Relaxed structures from a DFT study of interstitial B at the Σ11 (113)[1-10] symmetric tilt grain boundary in fluorite CoSi2

They can include metastable forms and reference structures, such as a clean host or a free molecule. Learned potentials proposed many of the starting structures, and made any amorphous part.

A bicrystal and its third vector (BCo60Si120), relaxed in r2SCAN:
181
Lattice="9.3966 6.233 0.0062 -5.638 6.233 0.0075 -0.0021 0.0272 24.2271" pbc="T T T"
Si -1.752 3.03 0.03
Si 1.757 2.997 0.039
Si 3.631 9.23 0.038
Si 0.129 9.261 0.044
Si -3.773 4.722 1.098
Si 3.746 4.721 1.104
Si 0.016 4.784 1.128
Si 1.89 11.017 1.14
Si -1.886 6.444 1.392
Si 5.628 6.443 1.384
Si 0.01 0.153 1.481
Si 1.891 6.387 1.501
Co -1.871 4.112 2.023
Co 5.646 4.11 2.033
Co 1.874 4.045 2.054
Co 3.748 10.28 2.051
Si 1.884 1.767 2.293
Si -0.001 8.033 2.296
Si 3.761 8.002 2.295
Si 7.515 8.034 2.289
Si -0.01 3.488 3.278
Si 3.771 3.493 3.28
Si 1.869 9.726 3.301
Si 5.647 9.718 3.268
Co -0.002 1.211 3.475
Co -1.873 7.444 3.466
Co 1.877 7.448 3.496
Co 5.642 7.44 3.454
Si -1.878 5.202 4.045
Si 1.882 5.196 4.046
Si 3.75 11.426 4.046
Si 5.637 5.202 4.056
Si -3.752 6.88 4.735
Si 3.766 6.883 4.732
Si 7.512 6.891 4.743
Si -0.003 6.895 4.76
Co -3.763 4.623 5.232
Co 0.003 4.633 5.244
Co 3.761 4.632 5.257
Co 1.873 10.869 5.273
Si -0.009 2.329 5.546
Si 5.639 8.553 5.548
Si -1.875 8.56 5.56
Si 1.876 8.564 5.568
Si -1.881 4.051 6.414
Si 1.882 4.061 6.436
Si 3.755 10.283 6.429
Si 5.635 4.07 6.46
Co 1.873 1.754 6.736
Co 3.76 7.98 6.74
Co 0.001 8.007 6.786
Co 7.513 7.99 6.765
Si -3.778 5.745 7.203
Si 0.013 5.752 7.212
Si 3.756 5.74 7.256
Si 7.513 5.737 7.26
Si -1.886 7.444 7.948
Si 0 1.189 7.953
Si 1.884 7.435 7.978
Si 5.631 7.422 7.971
Co -1.883 5.191 8.462
Co 1.884 5.19 8.516
Co 5.633 5.188 8.534
Co 3.75 11.403 8.502
Si -1.884 2.876 8.728
Si 1.88 2.868 8.69
Si 3.761 9.084 8.698
Si -0.004 9.142 8.766
Si -3.72 4.527 9.518
Si -0.039 4.565 9.526
Si 3.807 4.625 9.719
Si 1.828 10.861 9.714
Co 0.013 2.333 10.005
Co 5.629 8.521 10.028
Co -1.915 8.558 10.029
Co 1.913 8.584 10.031
Si -1.88 6.245 10.442
Si 0.023 0.048 10.51
Si 1.84 6.302 10.549
Si 5.632 6.146 10.638
Co 1.824 4.027 10.808
Co 3.819 10.268 10.812
Si 7.525 7.856 10.938
Si 1.871 1.605 10.995
Si 3.769 7.815 10.99
Si -0.004 7.99 10.992
B -1.867 4.883 12.041
Co 7.598 5.664 12.041
Si -0.316 3.383 12.112
Co 3.688 5.615 12.098
Co 0 5.759 12.085
Si 5.936 9.58 12.113
Si 3.633 3.269 12.152
Co -3.754 5.672 12.162
Si 2.019 9.504 12.159
Si 0.001 7.846 13.238
Si 3.748 7.765 13.245
Si 7.535 7.753 13.218
Si 1.863 1.572 13.254
Si 5.639 6.08 13.504
Si 1.852 6.138 13.603
Si 3.772 12.362 13.613
Si -1.887 6.177 13.724
Co 5.654 8.427 14.129
Co -0.017 2.256 14.151
Co -1.89 8.457 14.191
Co 1.883 8.474 14.191
Si 3.75 4.524 14.419
Si 1.874 10.756 14.424
Si -3.774 4.46 14.501
Si 0.007 4.489 14.526
Si -1.895 2.802 15.412
Si 1.869 2.815 15.424
Si 3.776 9.033 15.408
Si -0.005 9.054 15.423
Co 1.882 5.096 15.632
Co 5.632 5.098 15.583
Co 3.751 11.315 15.627
Co -1.889 5.083 15.668
Si -0.005 1.108 16.162
Si -1.884 7.344 16.225
Si 1.879 7.345 16.195
Si 5.638 7.34 16.172
Si -3.773 5.645 16.908
Si 3.766 5.647 16.882
Si -0.001 5.661 16.895
Si 7.504 5.651 16.862
Co 1.867 1.671 17.394
Co -0.001 7.914 17.399
Co 3.764 7.904 17.389
Co 7.514 7.899 17.39
Si -1.887 3.962 17.717
Si 1.884 3.975 17.702
Si 5.631 3.986 17.684
Si 3.759 10.202 17.698
Si -0.008 2.246 18.568
Si -1.885 8.478 18.591
Si 1.882 8.483 18.577
Si 5.637 8.474 18.582
Co -3.767 4.536 18.919
Co 3.76 4.543 18.909
Co 0.004 4.552 18.881
Co 1.874 10.79 18.876
Si -3.769 6.796 19.401
Si 0.006 6.8 19.397
Si 3.752 6.8 19.386
Si 7.522 6.797 19.389
Si -1.876 5.112 20.096
Si 1.877 5.113 20.1
Si 5.642 5.112 20.099
Si 3.745 11.343 20.098
Co -0.004 1.125 20.645
Co 5.638 7.347 20.648
Co -1.88 7.35 20.656
Co 1.879 7.36 20.654
Si -0.008 3.439 20.821
Si 1.87 9.675 20.825
Si 3.764 3.407 20.883
Si 5.639 9.634 20.892
Si 1.947 1.679 21.822
Si -0.08 7.935 21.846
Si 3.826 7.914 21.82
Si 7.435 7.936 21.84
Co 1.849 3.961 22.143
Co 3.723 10.197 22.144
Co -1.856 4.017 22.152
Co 5.662 4.015 22.155
Si -5.618 6.242 22.626
Si 1.902 6.241 22.626
Si 5.623 6.383 22.75
Si -1.893 6.384 22.758
Co -0.005 2.284 22.91
Co 1.873 8.514 22.924
Si -3.769 4.584 23.094
Si 3.751 4.581 23.1
Si -0.001 4.75 23.091
Si 1.874 10.984 23.104
Co -3.835 6.883 24.162
Co 0.057 6.942 24.21
Co 3.681 6.881 24.154
Co 7.571 6.947 24.204
